Relaxed point defects in ZrTi5C3 (C2/m)

Each is one defect in a periodic cell, named by the atoms that it adds and removes. Nearby atoms may have rearranged, and its site needn't be the most stable one. Unless it was free, the lattice is the bulk crystal's, which may come from another functional.

Mg in place of one Zr atom (C24MgTi40Zr7), relaxed in r2SCAN:
72
Lattice="3.5027 7.0667 -7.223 -7.0055 0 14.446 2.7586 0 14.4491" pbc="T T T"
Ti 2.775 5.643 -2.405
C -0.003 0.002 0.035
Ti 0.014 4.945 -0.005
C 1.027 3.515 1.214
Mg -0.026 0.001 2.214
Ti 2.123 4.95 2.363
Ti -0.607 3.601 2.658
C -1.69 0.002 3.566
C 3.132 3.535 3.614
Ti -0.727 1.427 4.817
C -0.812 3.545 4.837
Ti 4.145 4.951 4.853
Ti -0.747 5.658 4.873
Zr 1.431 3.557 5.025
C 0.333 0.002 5.99
Ti -0.813 3.537 7.006
C -3.494 0.002 7.208
Ti 1.378 1.41 7.21
Ti -3.489 2.126 7.219
C 1.384 3.535 7.227
Ti 1.383 5.663 7.235
Ti -1.31 0.002 7.448
Ti 3.573 3.527 7.453
C -2.476 3.555 8.437
Zr -3.555 0.002 9.427
Zr 1.333 3.541 9.432
C -1.31 0.002 9.621
Ti -1.38 2.12 9.586
C 3.575 3.529 9.625
Ti -1.385 4.955 9.609
Ti 3.54 5.65 9.593
Ti 0.768 0.002 9.867
Ti -4.11 3.47 9.881
C -5.254 0.002 10.847
C -0.37 3.536 10.837
Ti -1.515 0.002 11.809
Ti 3.375 3.537 11.802
C 0.564 0.002 12.041
Ti -4.249 1.413 12.096
Ti 0.642 2.12 12.077
C -4.315 3.526 12.061
Ti 0.643 4.95 12.081
Zr -2.072 3.514 12.248
C -3.177 0.002 13.272
C 1.723 3.534 13.251
Ti 0.549 0.002 14.198
Ti -4.316 3.534 14.229
C -2.119 3.536 14.45
Ti -2.124 5.66 14.433
Ti -2.12 1.408 14.458
Ti 2.749 2.119 14.456
Ti -4.872 0.002 14.723
Ti 0.07 3.544 14.676
C -1.053 0.002 15.654
Zr -2.169 3.53 16.655
C -4.807 0.002 16.839
Ti 0.038 1.421 16.816
Ti -4.888 2.116 16.832
C 0.072 3.542 16.848
Ti -0.011 5.656 16.825
Ti -2.712 0.002 17.104
Ti -4.996 0.002 19.023
Ti -0.128 3.533 19.025
C -2.918 0.002 19.268
Ti -2.86 2.12 19.304
Zr -0.674 0.002 19.447
C -1.78 3.537 20.474
Ti -2.93 0.002 21.436
Ti -0.753 4.952 21.679
C -4.588 0.002 22.862
Ti -3.514 1.414 24.048
Zr -4.207 0.002 26.692

Mg in place of one Ti atom (C24MgTi39Zr8), relaxed in r2SCAN:
72
Lattice="3.5027 7.0667 -7.223 -7.0055 0 14.446 2.7586 0 14.4491" pbc="T T T"
Ti 2.76 5.652 -2.375
Ti 0.006 4.941 0.006
C 1.054 3.497 1.189
Zr -0.033 0 2.195
Ti 2.11 4.945 2.367
Ti -0.608 3.529 2.64
Ti -0.743 1.415 4.848
C -0.814 3.528 4.82
Ti -0.708 5.642 4.83
Ti 4.138 4.948 4.852
Zr 1.426 3.526 5.019
C 0.327 0 6.026
Ti -0.808 3.494 6.993
Ti 1.381 1.407 7.227
Ti -3.497 2.126 7.229
C 1.389 3.526 7.223
Ti 1.405 5.651 7.192
Ti -1.311 0 7.448
Ti 3.575 3.529 7.458
C -2.449 3.57 8.412
Zr -3.545 0 9.421
Zr 1.331 3.532 9.429
C -1.304 0 9.611
Ti -1.393 2.122 9.59
C 3.568 3.532 9.631
Ti -1.386 4.951 9.636
Ti 3.489 5.652 9.593
Ti 0.781 0 9.863
Ti -4.11 3.538 9.863
C -0.369 3.533 10.839
C -5.242 0 10.855
Ti -1.487 0 11.764
Ti 3.374 3.535 11.801
C 0.574 0 12.031
C -4.317 3.539 12.043
Ti -4.211 1.425 12.053
Ti 0.635 2.119 12.075
Ti 0.643 4.949 12.081
Zr -2.076 3.54 12.242
C -3.129 0 13.21
C 1.715 3.534 13.245
Ti 0.512 0 14.19
Ti -4.311 3.572 14.216
Ti -2.098 1.415 14.415
C -2.113 3.541 14.446
Ti -2.121 5.659 14.45
C 2.641 0 14.472
Ti 2.708 2.126 14.453
Mg -4.802 0 14.659
Ti 0.072 3.538 14.681
C -1.114 0 15.653
Zr -2.172 3.534 16.652
Ti -0.014 1.415 16.816
Ti 0.004 5.651 16.83
C -4.828 0 16.926
Ti -4.889 2.116 16.859
C 0.065 3.534 16.854
Ti -2.73 0 17.125
C 1.009 0 18.049
C -3.872 3.534 18.062
Ti -0.129 3.532 19.024
Ti -5.004 0 19.077
C -2.93 0 19.285
Ti -2.86 2.117 19.304
Zr -0.691 0 19.463
C -1.788 3.533 20.468
Ti -2.929 0 21.453
C -0.745 0 21.67
Ti -0.794 4.941 21.676
C -4.575 0 22.877
Ti -3.499 1.415 24.053
Zr -4.209 0 26.688

Mg in place of one C atom (C23MgTi40Zr8), relaxed in r2SCAN:
72
Lattice="3.5027 7.0667 -7.223 -7.0055 0 14.446 2.7586 0 14.4491" pbc="T T T"
Zr 3.29 6.479 -5.029
Ti 2.745 5.602 -2.283
C 3.835 7.027 -1.142
Ti -0.003 4.921 0.011
Ti 2.138 6.978 0.252
C 1.02 3.465 1.249
Ti 2.091 4.933 2.368
C 2.171 7.053 2.418
Ti -0.701 3.981 2.607
Ti 4.246 7.06 2.677
Mg 0.118 1.764 3.008
Ti 1.955 7.058 4.596
C -0.802 3.54 4.803
Ti 4.139 4.934 4.859
Ti -0.789 5.66 4.894
C 4.028 7.05 4.851
Zr 1.429 3.524 5.03
Ti -0.898 1.429 5.243
C 0.313 7.053 6.052
Ti -0.827 3.543 7.021
Ti 4.037 7 7.026
Ti 1.357 1.397 7.231
Ti -3.48 2.085 7.182
C 1.369 3.517 7.228
Ti 1.347 5.634 7.255
Ti 3.558 3.506 7.453
Ti -1.379 7.044 7.487
C -2.501 3.505 8.439
C 2.383 7.066 8.429
Zr -3.594 0.011 9.422
Zr 1.304 3.468 9.438
Ti 3.343 5.548 9.544
Ti -1.401 2.094 9.595
C 3.535 3.464 9.633
Ti -1.338 4.908 9.589
C -1.403 7.039 9.63
Ti -4.158 3.496 9.884
Ti 0.75 7.043 9.875
C -0.387 3.509 10.859
Ti 3.341 3.521 11.814
C 0.58 7.042 12.041
Ti -4.265 1.398 12.113
Ti 0.604 2.095 12.119
C -4.357 3.493 12.087
Ti 0.639 4.928 12.081
Zr -2.11 3.525 12.234
Zr 2.846 7.027 12.191
C 1.713 3.505 13.268
Ti -4.325 3.51 14.244
Ti 0.556 7.05 14.2
C -2.115 3.525 14.431
Ti -2.124 5.64 14.442
C 2.713 7.039 14.421
Ti -2.153 1.402 14.473
Ti 2.684 2.079 14.532
Ti 0.047 3.553 14.667
C -1.116 7.058 15.644
Zr -2.16 3.566 16.647
Ti -4.584 2.106 16.691
Ti 0.007 1.42 16.772
C 0.049 3.554 16.828
Ti -0.07 5.679 16.843
C -3.855 3.556 18.061
Ti -5.055 0.009 19.023
Ti -0.116 3.478 19.01
Ti -2.866 2.089 19.264
C -1.81 3.48 20.447
Ti -0.721 4.867 21.566
C -0.778 6.988 21.709
Ti -3.546 1.386 24.045
C -2.53 0.037 25.31
Zr -4.232 0.016 26.72
